Relaxed point defects in SSeZn2 (Pna21)

Each is one defect in a periodic cell, named by the atoms that it adds and removes. Nearby atoms may have rearranged, and its site needn't be the most stable one. Unless it was free, the lattice is the bulk crystal's, which may come from another functional.

One S vacancy (S15Se16Zn32, charge +2), relaxed in r2SCAN:
63
Lattice="-6.7559 -7.8046 6.4063 6.7559 -7.8046 6.4063 -6.7559 7.8046 6.4063" pbc="T T T"
Zn 0.637 -2.883 2.482
S -0.568 -1.028 3.238
Zn -3.885 -2.973 5.485
Zn 2.709 -6.759 5.59
Zn -0.582 -4.913 5.643
Zn -0.556 -0.932 5.601
Zn -4.012 1.048 5.638
S 0.527 -6.825 6.399
S 3.854 -4.883 6.414
S -2.808 -4.832 6.418
Se -6.149 -2.921 6.427
Se 0.569 -2.921 6.408
Se -2.843 -0.965 6.387
S -6.205 0.981 6.412
S -2.854 2.93 6.395
Se -6.154 4.856 6.427
Zn 0.509 -6.892 8.732
Zn -6.241 0.918 8.742
Zn -2.89 2.983 8.719
Zn 0.643 -10.654 8.833
Zn -2.839 -4.783 8.764
Zn 3.854 -4.835 8.755
Zn 0.644 -2.902 8.835
Zn -2.791 -1.029 8.815
Zn -2.736 -8.858 8.888
Zn 3.983 -8.823 8.883
Zn -6.117 -2.848 8.886
Zn -6.239 -6.885 9.396
S -0.556 -1.005 9.549
S -3.913 -10.725 9.609
S 2.843 -10.729 9.585
S -0.529 -8.794 9.605
Se -3.904 -6.823 9.614
Se 2.789 -6.836 9.599
Se -0.564 -4.873 9.612
Se -7.362 -4.834 9.608
S -3.915 -2.913 9.614
S -7.296 -0.978 9.605
Se -3.951 0.97 9.583
Se -7.333 2.934 9.604
Zn -0.796 -1.395 11.753
Zn -0.918 -12.244 11.874
Zn -3.936 -10.756 11.946
Zn -0.494 -8.692 11.939
Zn -10.648 -3.001 11.896
Zn -7.241 -0.936 11.939
Zn -10.167 1.032 11.867
Zn -3.909 -2.981 11.953
Zn -3.975 -6.765 12.096
Zn -0.616 -4.968 12.061
Zn -7.403 -4.92 12.088
Se -2.783 -8.781 12.794
S -6.215 -6.82 12.818
S -2.825 -4.863 12.797
Se -6.178 -2.939 12.807
Se -9.542 -1.018 12.835
Se -2.829 -0.925 12.831
Zn -2.841 -4.795 15.119
Zn -2.73 -8.862 15.228
Zn -6.244 -6.894 15.171
S -3.913 -10.719 15.995
Se -3.94 -6.836 15.972
Se -7.338 -4.864 15.979

One S vacancy (S15Se16Zn32, charge +1, atomic moments summing to 0.3 μB), relaxed in r2SCAN:
63
Lattice="-6.7559 -7.8046 6.4063 6.7559 -7.8046 6.4063 -6.7559 7.8046 6.4063" pbc="T T T"
Zn 0.64 -2.886 2.447
S -0.557 -1.018 3.211
Zn -3.895 -2.982 5.518
Zn -3.851 -6.778 5.576
Zn 2.73 -6.768 5.625
Zn -0.624 -4.935 5.645
Zn -0.533 -0.933 5.572
Zn -4.008 1.04 5.652
S 0.531 -6.824 6.399
S -2.852 -4.879 6.405
S 3.908 -4.9 6.407
Se -6.177 -2.967 6.404
Se 0.574 -2.941 6.402
Se -2.82 -0.969 6.399
S -6.217 0.982 6.399
S -2.842 2.925 6.402
Se -6.177 4.911 6.399
Zn 0.508 -6.887 8.736
Zn -2.844 -4.787 8.747
Zn 3.861 -4.831 8.741
Zn -6.243 0.92 8.736
Zn -2.87 2.984 8.736
Zn 0.633 -10.664 8.845
Zn 0.631 -2.874 8.848
Zn -2.763 -1.028 8.842
Zn -2.741 -8.863 8.861
Zn 3.984 -8.824 8.857
Zn -6.115 -2.845 8.856
Zn -6.24 -6.888 9.128
S -3.915 -10.728 9.611
S 2.841 -10.723 9.596
S -0.537 -8.791 9.607
Se -3.915 -6.829 9.598
Se 2.79 -6.835 9.607
Se -0.569 -4.867 9.611
Se -7.35 -4.841 9.593
S -3.915 -2.913 9.612
S -7.301 -0.977 9.6
S -0.539 -0.975 9.587
Se -3.955 0.97 9.593
Se -7.336 2.935 9.603
Zn -3.899 -10.789 11.949
Zn -0.51 -8.726 11.946
Zn -10.653 -2.994 11.928
Zn -7.272 -0.914 11.936
Zn -0.545 -0.947 11.896
Zn -0.695 -12.667 12
Zn -3.885 -2.965 11.953
Zn -3.987 -6.765 12.075
Zn -7.388 -4.92 12.071
Zn -0.62 -4.93 12.062
Se -2.799 -8.779 12.801
S -6.216 -6.819 12.791
S -2.834 -4.867 12.802
Se -6.178 -2.92 12.805
Se -9.571 -0.98 12.815
Se -2.78 -0.93 12.813
Zn -6.245 -6.893 15.131
Zn -2.856 -4.807 15.134
Zn -2.749 -8.848 15.244
S -3.918 -10.723 16.006
Se -3.962 -6.834 15.988
Se -7.324 -4.881 15.995

One Se vacancy (S16Se15Zn32, charge +2), relaxed in r2SCAN:
63
Lattice="-6.7559 -7.8046 6.4063 6.7559 -7.8046 6.4063 -6.7559 7.8046 6.4063" pbc="T T T"
Zn 0.623 -2.868 2.46
S -0.542 -0.984 3.211
Zn -3.369 -2.983 5.365
Zn -0.515 -0.91 5.546
Zn -4.002 -6.779 5.598
Zn 2.713 -6.791 5.645
Zn -4.001 1.052 5.603
Zn -0.612 -4.945 5.655
S -6.197 -6.832 6.42
S 0.527 -6.824 6.406
S -2.852 -4.903 6.421
S 3.87 -4.877 6.411
Se 0.563 -2.93 6.403
Se -2.831 -0.953 6.431
S -6.195 1.003 6.421
S -2.844 2.915 6.392
Se -6.163 4.869 6.422
Zn 0.527 -6.861 8.728
Zn -2.878 2.989 8.719
Zn -2.777 -8.842 8.821
Zn 4.031 -8.814 8.82
Zn -6.222 -6.915 8.766
Zn -2.85 -4.843 8.769
Zn 3.861 -4.811 8.757
Zn 0.622 -2.864 8.849
Zn -6.222 0.939 8.768
Zn 0.635 -10.666 8.882
Zn -2.74 -1.02 8.89
Zn -6.13 -2.868 9.481
S -3.913 -10.726 9.583
S 2.862 -10.724 9.573
S -0.547 -8.776 9.58
Se -3.948 -6.844 9.611
Se 2.805 -6.843 9.589
Se -7.348 -4.894 9.586
Se -0.569 -4.868 9.61
S -3.882 -2.927 9.628
S -0.532 -0.975 9.61
S -7.309 -0.948 9.623
Se -3.943 0.974 9.605
Se -7.332 2.935 9.615
Zn -0.774 -8.274 11.769
Zn -0.905 -13.203 11.887
Zn -3.933 -10.798 11.891
Zn -10.65 -2.992 11.936
Zn -0.491 -0.958 11.946
Zn -3.858 -2.99 11.994
Zn -7.304 -0.901 11.99
Zn -4.017 -6.784 12.062
Zn -7.393 -4.955 12.07
Zn -0.615 -4.891 12.06
Se -2.809 -8.822 12.829
S -6.218 -6.827 12.807
S -2.828 -4.909 12.799
Se -6.179 -2.937 12.818
Se -9.585 -0.965 12.796
Se -2.786 -0.954 12.794
Zn -6.232 -6.9 15.134
Zn -2.837 -4.845 15.119
Zn -2.766 -8.849 15.293
S -3.926 -10.726 16.008
Se -3.952 -6.831 15.989
Se -7.331 -4.866 16.008

One Se vacancy (S16Se15Zn32, charge -2), relaxed in r2SCAN:
63
Lattice="-6.7559 -7.8046 6.4063 6.7559 -7.8046 6.4063 -6.7559 7.8046 6.4063" pbc="T T T"
Zn 0.615 -2.829 2.454
S -0.568 -0.947 3.196
Zn -4.661 -3.451 5.482
Zn -0.654 -0.949 5.557
Zn -3.988 -6.827 5.704
Zn 2.867 -6.668 5.667
Zn -0.654 -4.918 5.693
Zn -4 0.968 5.673
S 4.157 -4.826 6.342
Se -2.964 -1.135 6.33
S -6.208 -6.881 6.406
S 0.611 -6.755 6.45
S -2.869 -4.906 6.405
Se 0.6 -2.918 6.391
S -6.213 0.966 6.446
S -2.822 2.891 6.352
Se -6.192 4.846 6.393
Zn -6.193 -2.585 8.461
Zn -6.248 -6.851 8.74
Zn -2.899 -4.806 8.731
Zn 3.967 -4.798 8.668
Zn -2.885 2.988 8.704
Zn 0.596 -10.643 8.804
Zn 0.505 -6.953 8.806
Zn 0.621 -2.876 8.846
Zn -2.788 -1.042 8.755
Zn -6.256 0.983 8.785
Zn -2.654 -8.86 8.939
Zn 3.966 -8.837 8.851
Se -7.248 -4.741 9.495
S -4 -2.899 9.526
S -3.932 -10.728 9.622
S 2.798 -10.71 9.59
Se -3.946 -6.854 9.611
Se 2.833 -6.788 9.595
Se -0.598 -4.874 9.608
S -0.57 -0.985 9.57
Se -3.949 0.979 9.612
Se -7.366 2.994 9.63
S -0.489 -8.823 9.734
S -7.376 -0.836 9.731
Zn -10.646 -3.007 11.938
Zn -3.933 -2.976 11.862
Zn -0.531 -0.928 11.923
Zn -0.007 -12.477 11.958
Zn -3.814 -10.801 11.989
Zn -7.355 -4.915 11.957
Zn -7.264 -0.83 12.017
Zn -3.976 -6.826 12.063
Zn -0.647 -4.998 12.062
Se -2.706 -8.784 12.831
S -6.244 -6.854 12.751
S -2.871 -4.877 12.797
Se -6.193 -2.91 12.76
Se -2.817 -0.974 12.784
Zn -0.139 -9.197 12.874
Se -9.547 -1.015 12.873
Zn -6.282 -6.866 15.1
Zn -2.909 -4.785 15.153
Zn -2.785 -8.798 15.274
Se -7.368 -4.867 15.921
S -3.917 -10.732 16.005
Se -4.007 -6.812 16.025

One Zn vacancy (S16Se16Zn31, charge -1, atomic moments summing to 0.7 μB), relaxed in r2SCAN:
63
Lattice="-6.7559 -7.8046 6.4063 6.7559 -7.8046 6.4063 -6.7559 7.8046 6.4063" pbc="T T T"
Zn 0.631 -2.858 2.448
S -0.532 -0.96 3.201
Zn -0.535 -0.917 5.549
Zn 2.755 -6.765 5.635
Zn -4.004 -3.005 5.572
Zn -4.005 -6.764 5.667
Zn -0.633 -4.941 5.653
Zn -4.005 1.024 5.672
S -6.223 -6.812 6.397
S 0.543 -6.824 6.405
S -2.832 -4.881 6.409
S 3.925 -4.881 6.389
Se 0.571 -2.93 6.408
Se -2.813 -0.985 6.408
S -6.219 0.962 6.405
S -2.834 2.925 6.396
Se -6.189 4.869 6.401
Se -6.184 -2.939 6.557
Zn 0.526 -6.887 8.743
Zn -6.233 -6.84 8.744
Zn 3.921 -4.781 8.731
Zn -2.862 2.979 8.741
Zn 0.625 -10.671 8.824
Zn -2.878 -4.748 8.767
Zn -6.269 0.838 8.758
Zn -2.74 -8.83 8.861
Zn 4.003 -8.841 8.859
Zn 0.62 -2.864 8.868
Zn -2.788 -1.108 8.884
S -3.916 -10.723 9.613
S 2.831 -10.721 9.617
S -0.525 -8.788 9.615
Se -3.938 -6.829 9.603
Se 2.831 -6.816 9.611
Se -0.562 -4.884 9.61
Se -7.331 -4.846 9.587
S -3.957 -2.934 9.596
S -7.305 -1.014 9.605
S -0.544 -0.973 9.603
Se -3.956 0.964 9.593
Se -7.321 2.932 9.603
Zn -10.654 -2.98 11.942
Zn -3.88 -2.993 11.862
Zn -7.282 -0.905 11.875
Zn -0.528 -0.902 11.945
Zn -3.89 -10.78 11.965
Zn -0.476 -8.827 11.977
Zn -7.372 -4.908 12.013
Zn -0.571 -12.645 12.061
Zn -3.999 -6.775 12.053
Zn -0.633 -4.963 12.064
Se -2.803 -8.766 12.815
S -6.224 -6.815 12.794
S -2.842 -4.883 12.821
Se -6.168 -2.916 12.796
Se -9.561 -0.969 12.819
Se -2.811 -0.971 12.815
Zn -6.253 -6.876 15.14
Zn -2.862 -4.811 15.16
Zn -2.701 -8.805 15.289
S -3.925 -10.704 16.011
Se -3.976 -6.819 16.016
Se -7.336 -4.861 16.003

One interstitial S atom (S17Se16Zn32, charge -2), loosely relaxed in r2SCAN:
65
Lattice="-6.7559 -7.8046 6.4063 6.7559 -7.8046 6.4063 -6.7559 7.8046 6.4063" pbc="T T T"
Zn 0.64 -2.911 2.551
S -0.585 -1.014 3.227
Zn -4.136 -2.711 5.358
Zn -0.541 -0.993 5.566
Zn -4.068 1.037 5.616
Zn -3.836 -6.706 5.802
Zn -0.791 -5.136 5.873
S 0.917 -6.95 6.235
S -3.156 -4.493 6.207
S -6.153 -6.839 6.44
S 3.986 -4.899 6.366
Se 0.52 -3.031 6.422
Se -6.307 -2.854 6.44
Se -2.841 -0.916 6.373
S -6.26 0.973 6.448
S -2.85 2.853 6.394
Se -6.158 4.837 6.512
S -1.715 -6.595 7.521
Zn 0.349 -6.855 8.62
Zn -2.81 -4.878 8.639
Zn -2.701 -8.641 8.714
Zn 3.861 -4.869 8.698
Zn -2.866 3.042 8.731
Zn 0.566 -10.668 8.814
Zn 3.98 -8.778 8.812
Zn -6.277 -6.918 8.783
Zn -2.748 -1.078 8.82
Zn -6.25 0.924 8.795
Zn -6.122 -2.867 8.88
Zn 0.622 -2.859 8.869
S 2.784 -10.658 9.472
Se -3.895 0.969 9.498
S -3.887 -10.675 9.616
Se 2.711 -6.833 9.57
Se -7.371 -4.877 9.596
S -3.909 -2.95 9.603
S -7.297 -0.986 9.629
S -0.534 -0.97 9.619
S -0.544 -8.844 9.685
Se -4.083 -6.829 9.749
Se -7.349 2.898 9.726
Se -0.52 -4.737 9.821
Zn -10.726 -3.171 11.85
Zn -3.936 -10.839 11.942
Zn -3.891 -3.013 11.946
Zn -3.74 0.961 11.915
Zn -0.649 -8.686 11.982
Zn -7.406 -4.971 12.044
Zn -0.395 -0.955 11.963
Zn -7.278 -0.875 11.999
Zn -0.547 -12.748 12.078
Zn -4.093 -6.785 12.145
Zn -0.665 -4.906 12.189
Se -9.662 -1.237 12.654
Se -6.2 -2.972 12.776
Se -2.674 -1.045 12.774
Se -2.909 -8.789 12.86
S -6.296 -6.863 12.868
S -2.89 -4.912 12.89
Zn -6.226 -6.885 15.2
Zn -2.863 -4.821 15.235
Zn -2.752 -8.836 15.304
S -3.915 -10.763 15.944
Se -7.329 -4.875 16.025
Se -3.948 -6.844 16.083

One interstitial S atom (S17Se16Zn32, charge -1, atomic moments summing to 0.7 μB), relaxed in r2SCAN:
65
Lattice="-6.7559 -7.8046 6.4063 6.7559 -7.8046 6.4063 -6.7559 7.8046 6.4063" pbc="T T T"
Zn 0.619 -2.924 2.585
S -0.59 -1.027 3.23
Zn -4.049 -2.913 5.424
Zn -4.077 -6.772 5.622
Zn -0.547 -0.975 5.56
Zn -4.028 1.017 5.649
Zn -0.672 -5.097 6.038
S 0.791 -7.09 6.164
S -3.1 -4.794 6.242
S -6.275 -6.878 6.396
S 3.895 -4.931 6.366
Se 0.565 -2.959 6.447
Se -6.284 -2.93 6.375
Se -2.848 -0.998 6.369
S -6.233 0.948 6.416
S -2.853 2.909 6.368
Se -6.09 4.889 6.567
S -0.996 -5.831 8.252
Zn 0.674 -7.28 8.519
Zn -3.089 -4.854 8.622
Zn -6.315 -6.955 8.731
Zn 3.841 -4.842 8.695
Zn -2.867 3.005 8.705
Zn -2.741 -8.779 8.835
Zn 3.997 -8.85 8.811
Zn -6.23 -2.873 8.81
Zn -2.759 -1.102 8.819
Zn -6.276 0.942 8.786
Zn 0.656 -2.735 8.883
S 2.797 -10.716 9.52
S -7.362 -0.989 9.539
Se -3.928 0.955 9.475
S -3.894 -10.72 9.618
S -0.542 -8.944 9.614
Se -4.071 -6.87 9.638
Se 2.778 -6.856 9.589
Se -7.39 -4.909 9.553
S -4.058 -2.919 9.557
S -0.555 -0.82 9.568
Se -7.342 2.896 9.778
Se -0.918 -4 10.144
Zn -3.928 -10.828 11.941
Zn -0.579 -8.724 11.93
Zn -3.862 -3.071 11.894
Zn -7.257 -1.02 11.858
Zn -0.476 -1.025 11.899
Zn -3.82 0.926 11.892
Zn -7.417 -4.989 11.995
Zn -10.631 -2.959 11.963
Zn -0.646 -12.778 12.052
Zn -4.045 -6.783 12.077
Zn -0.595 -4.926 12.274
Se -6.187 -3.032 12.741
Se -2.857 -8.795 12.786
S -6.264 -6.851 12.776
Se -2.738 -1.073 12.768
Se -9.533 -0.935 12.787
S -2.874 -4.941 12.908
Zn -6.248 -6.81 15.095
Zn -2.802 -8.844 15.225
Zn -2.834 -4.846 15.239
Zn -6.155 -2.962 15.184
S -3.907 -10.735 16.019
Se -3.992 -6.862 15.992
Se -7.359 -4.879 16.01

One interstitial Se atom (S16Se17Zn32, charge -2), loosely relaxed in r2SCAN:
65
Lattice="-6.7559 -7.8046 6.4063 6.7559 -7.8046 6.4063 -6.7559 7.8046 6.4063" pbc="T T T"
Zn 0.647 -2.912 2.527
S -0.549 -1.004 3.22
Zn -4.17 -2.627 5.373
Zn -3.992 4.534 5.439
Zn -0.521 -0.968 5.557
Zn -4.055 1.019 5.637
Zn -3.818 -6.683 5.817
Zn -0.761 -5.026 5.785
S -3.193 -4.4 6.209
S 1.039 -6.924 6.262
S -6.126 -6.832 6.443
S 4.045 -4.885 6.377
Se 0.544 -2.999 6.419
Se -2.807 -0.899 6.395
S -6.255 0.972 6.45
S -2.822 2.811 6.407
Se -6.325 -2.808 6.462
Se -6.178 4.781 6.491
Se -1.721 -6.652 7.308
Zn 0.448 -6.87 8.598
Zn -2.852 -4.829 8.582
Zn -2.748 -8.784 8.718
Zn 3.9 -4.88 8.703
Zn -2.836 3.007 8.737
Zn 0.575 -10.649 8.811
Zn 4.013 -8.784 8.81
Zn -6.232 -6.904 8.785
Zn -2.724 -1.077 8.839
Zn -6.238 0.913 8.804
Zn 0.615 -2.893 8.87
Zn -6.118 -2.835 8.907
S 2.789 -10.639 9.487
Se -3.881 0.957 9.523
S -3.891 -10.728 9.636
Se 2.76 -6.842 9.595
Se -7.336 -4.87 9.608
S -3.904 -2.935 9.625
S -0.502 -0.978 9.619
S -0.554 -8.819 9.663
Se -4.017 -6.843 9.721
S -7.3 -0.966 9.678
Se -7.346 2.907 9.696
Se -0.555 -4.796 9.762
Zn -3.633 0.953 11.943
Zn -3.91 -10.845 11.965
Zn -0.666 -8.665 11.966
Zn -3.894 -3 11.966
Zn -0.334 -0.963 11.962
Zn -0.495 -12.727 12.085
Zn -4.085 -6.785 12.122
Zn -7.381 -4.946 12.055
Zn -0.698 -4.94 12.15
Zn -7.308 -0.792 12.071
Se -9.718 -1.361 12.669
Se -6.202 -2.93 12.779
Se -2.607 -1.069 12.781
Se -2.912 -8.782 12.88
S -6.275 -6.848 12.868
S -2.904 -4.914 12.89
Zn -6.197 -6.882 15.203
Zn -2.878 -4.813 15.239
Zn -2.749 -8.844 15.337
S -3.918 -10.792 15.94
Se -7.3 -4.869 16.032
Se -3.928 -6.841 16.112

One interstitial Se atom (S16Se17Zn32, charge -1, atomic moments summing to 0.7 μB), loosely relaxed in r2SCAN:
65
Lattice="-6.7559 -7.8046 6.4063 6.7559 -7.8046 6.4063 -6.7559 7.8046 6.4063" pbc="T T T"
Zn 0.605 -2.901 2.515
S -0.53 -0.971 3.213
Zn -4.04 -2.672 5.448
Zn -4.002 4.601 5.497
Zn 3.026 -6.738 5.626
Zn -4.111 -6.382 5.608
Zn -0.487 -0.956 5.553
Zn -4.076 0.938 5.619
Zn -0.751 -5.158 5.74
S -6.226 -6.782 6.413
S 0.918 -6.821 6.384
S -3.004 -4.425 6.389
Se 0.491 -3.017 6.427
Se -6.247 -2.841 6.431
Se -2.763 -0.897 6.422
S -2.858 2.702 6.365
Se -6.202 4.838 6.448
Se -2.137 -7.221 6.546
S 4.01 -4.814 6.459
S -6.245 0.982 6.454
Zn 0.523 -6.889 8.662
Zn -2.89 -4.766 8.682
Zn -2.866 3.091 8.684
Zn 0.595 -10.611 8.799
Zn 4.03 -8.794 8.837
Zn -6.24 -6.869 8.763
Zn 3.907 -4.811 8.788
Zn 0.591 -2.884 8.845
Zn -6.228 0.93 8.815
Zn -6.122 -2.831 8.887
Zn -2.753 -0.995 8.864
Zn -2.787 -8.828 8.968
S 2.816 -10.653 9.551
Se -3.97 -6.793 9.631
Se 2.802 -6.828 9.604
Se -0.597 -4.892 9.594
Se -7.316 -4.844 9.626
S -3.906 -2.873 9.626
S -0.526 -0.968 9.601
Se -3.906 1.021 9.597
S -0.526 -8.74 9.666
S -7.306 -0.971 9.664
Se -7.368 2.911 9.676
S -3.991 -10.751 9.755
Zn -3.765 -2.99 11.946
Zn -0.418 -0.923 11.927
Zn -0.592 -12.673 12.039
Zn -0.608 -8.668 11.987
Zn -0.628 -4.955 12.045
Zn -7.162 -0.897 12.005
Zn -3.974 -10.816 12.058
Zn -4.027 -6.749 12.077
Zn -7.382 -4.92 12.081
S -6.228 -6.83 12.81
S -2.802 -4.911 12.837
Se -6.008 -2.976 12.769
Se -2.665 -0.984 12.803
Se -2.878 -8.758 12.876
Se -9.188 -2.126 13.268
Zn -6.271 -6.851 15.138
Zn -2.866 -4.789 15.177
Zn -2.768 -8.796 15.34
S -3.949 -10.718 16.019
Se -4.007 -6.782 16.017
Se -7.336 -4.819 15.997

One interstitial Zn atom (S16Se16Zn33, charge +2), loosely relaxed in r2SCAN:
65
Lattice="-6.7559 -7.8046 6.4063 6.7559 -7.8046 6.4063 -6.7559 7.8046 6.4063" pbc="T T T"
Zn 0.634 -2.873 2.44
S -0.542 -0.996 3.183
Zn -0.566 -5.055 5.548
Zn -4.006 -3.012 5.456
Zn -0.464 -0.852 5.477
Zn -4.084 1.154 5.614
Zn 2.767 -6.791 5.665
S 0.563 -6.855 6.414
S -6.214 -6.824 6.408
S -2.812 -4.878 6.413
S 3.925 -4.914 6.43
Se -6.205 -2.94 6.416
Se 0.579 -2.941 6.418
Se -2.767 -1.044 6.432
S -6.234 0.976 6.389
S -2.816 2.892 6.424
Se -6.165 4.863 6.399
Zn -1.667 -3.051 7.444
Zn -6.261 -6.894 8.735
Zn 0.522 -6.9 8.74
Zn -6.249 0.906 8.726
Zn 0.617 -10.673 8.835
Zn 4.006 -8.858 8.844
Zn 3.928 -4.851 8.764
Zn -2.838 2.973 8.755
Zn -2.724 -8.885 8.86
Zn -2.962 -4.964 8.863
Zn -6.127 -2.877 8.86
Zn 0.753 -2.829 8.953
Zn -2.78 -0.958 8.985
S -3.919 -10.75 9.618
S 2.833 -10.736 9.575
S -0.53 -8.784 9.61
Se -3.991 -6.935 9.642
Se 2.807 -6.859 9.618
Se -7.305 -4.883 9.613
Se -0.59 -4.835 9.574
S -3.893 -2.939 9.606
S -7.268 -0.987 9.606
S -0.524 -0.984 9.622
Se -3.979 0.996 9.623
Se -7.329 2.93 9.566
Zn -3.713 -10.812 11.914
Zn -0.526 -8.732 11.937
Zn -7.247 -0.941 11.936
Zn -10.626 -3.001 11.991
Zn -3.897 -3.001 11.976
Zn -0.511 -0.928 11.981
Zn -10.807 0.894 12.032
Zn -0.626 -12.753 12.051
Zn -4.004 -6.783 12.088
Zn -7.367 -4.943 12.053
Zn -0.637 -4.917 12.078
Se -2.804 -8.782 12.839
S -6.208 -6.821 12.833
S -2.837 -4.9 12.805
Se -6.18 -2.948 12.803
Se -9.523 -0.988 12.828
Se -2.797 -0.986 12.807
Zn -2.865 -4.826 15.139
Zn -6.228 -6.87 15.166
Zn -2.718 -8.842 15.286
Se -3.937 -6.841 16.02
Se -7.321 -4.869 16.02
S -3.845 -10.745 16.054

S in place of one Zn atom (S17Se16Zn31, charge +2), loosely relaxed in r2SCAN:
64
Lattice="-6.7559 -7.8046 6.4063 6.7559 -7.8046 6.4063 -6.7559 7.8046 6.4063" pbc="T T T"
Zn 0.632 -2.856 2.447
S -0.555 -0.986 3.203
Zn -3.752 -2.993 5.524
Zn -0.502 -0.915 5.536
Zn -3.997 -6.794 5.625
Zn -0.591 -4.929 5.645
Zn -3.998 1.064 5.646
Zn 2.734 -6.786 5.656
S -6.203 -6.857 6.399
S 0.547 -6.809 6.434
S -2.819 -4.916 6.379
S 3.898 -4.881 6.391
Se 0.577 -2.922 6.402
Se -2.803 -0.95 6.382
S -6.198 1.013 6.412
S -2.826 2.929 6.41
Se -6.177 4.869 6.409
Se -6.127 -2.987 6.504
Zn -6.177 -6.992 8.711
Zn -2.779 -4.977 8.68
Zn 3.808 -4.765 8.694
Zn -6.245 0.996 8.741
Zn 0.629 -10.658 8.846
Zn 4.002 -8.843 8.837
Zn 0.536 -6.872 8.767
S -5.971 -2.953 8.836
Zn 0.622 -2.857 8.836
Zn -2.727 -0.921 8.796
Zn -2.859 2.996 8.753
Zn -2.726 -8.866 8.872
S -3.891 -2.988 9.521
S -3.918 -10.727 9.601
S 2.826 -10.716 9.619
Se -3.939 -6.863 9.63
Se 2.852 -6.81 9.609
Se -7.36 -4.984 9.581
Se -0.567 -4.858 9.624
S -0.564 -0.987 9.607
S -7.413 -0.784 9.647
Se -3.968 0.98 9.613
Se -7.344 2.977 9.613
S -0.508 -8.783 9.66
Zn -3.911 -10.788 11.92
Zn -0.517 -0.952 11.944
Zn -0.574 -8.597 11.976
Zn -10.652 -2.98 11.964
Zn -3.933 -2.991 12.03
Zn -7.308 -0.859 11.963
Zn -0.687 -12.872 12.062
Zn -4.005 -6.771 12.083
Zn -7.375 -4.936 12.106
Zn -0.633 -4.913 12.072
Se -2.815 -8.79 12.819
S -6.218 -6.82 12.815
S -2.848 -4.879 12.806
Se -6.221 -2.905 12.788
Se -9.57 -0.969 12.837
Se -2.81 -0.98 12.785
Zn -6.271 -6.876 15.158
Zn -2.866 -4.814 15.155
Zn -2.817 -8.815 15.259
S -3.932 -10.706 16.029
Se -3.987 -6.814 16.005
Se -7.324 -4.838 16.048

Zn in place of one S atom (S15Se16Zn33, charge -2), relaxed in r2SCAN:
64
Lattice="-6.7559 -7.8046 6.4063 6.7559 -7.8046 6.4063 -6.7559 7.8046 6.4063" pbc="T T T"
Zn 0.623 -2.777 2.369
S -0.542 -0.942 3.266
Zn -3.942 -3.112 5.583
Zn -0.583 -0.901 5.576
Zn -4.035 0.987 5.643
Zn 2.707 -6.845 5.729
Zn -0.666 -4.929 5.65
Se -6.232 5.043 6.346
S 0.489 -6.844 6.41
S -2.854 -5.015 6.361
Se -6.252 -3.14 6.372
Se 0.52 -2.905 6.399
Se -2.879 -1.024 6.391
S -6.236 0.964 6.405
S -2.899 2.867 6.438
S 3.675 -4.841 6.455
Zn -6.019 -6.553 6.744
Zn -2.86 -4.872 8.683
Zn -6.218 0.944 8.747
Zn 4.044 -8.834 8.803
Zn 0.516 -6.88 8.752
Zn 3.884 -4.799 8.778
Zn -6.118 -2.897 8.788
Zn 0.64 -2.875 8.842
Zn -2.787 -1.042 8.832
Zn -2.868 2.981 8.759
Zn 0.669 -10.641 8.876
Zn -2.736 -8.817 8.868
Zn -6.267 -6.711 8.985
S -0.544 -0.963 9.43
S -3.929 -10.711 9.584
S 2.877 -10.717 9.632
S -0.514 -8.78 9.637
Se 2.807 -6.846 9.602
Se -0.562 -4.86 9.61
S -3.903 -2.954 9.586
S -7.251 -0.976 9.582
Se -3.948 0.96 9.649
Se -7.274 2.982 9.597
Se -3.87 -6.836 9.733
Se -7.425 -4.712 9.798
Zn -0.286 -0.168 11.585
Zn -3.983 -10.749 11.907
Zn -3.793 -2.943 11.935
Zn -7.19 -0.989 11.922
Zn -10.926 0.594 11.918
Zn -1.058 -13.345 11.957
Zn -0.455 -8.84 11.986
Zn -10.705 -3.015 12.009
Zn -3.91 -6.765 12.136
Zn -0.549 -4.854 12.082
Zn -7.413 -4.869 12.195
Se -2.771 -8.832 12.811
S -6.198 -6.802 12.761
S -2.771 -4.849 12.82
Se -6.059 -2.939 12.846
Se -9.409 -1.123 12.829
Se -2.693 -0.951 12.772
Zn -6.204 -6.836 15.082
Zn -2.803 -4.782 15.149
Zn -2.716 -8.874 15.246
Se -3.876 -6.835 15.884
Se -7.333 -4.829 15.951
S -3.938 -10.706 16.051
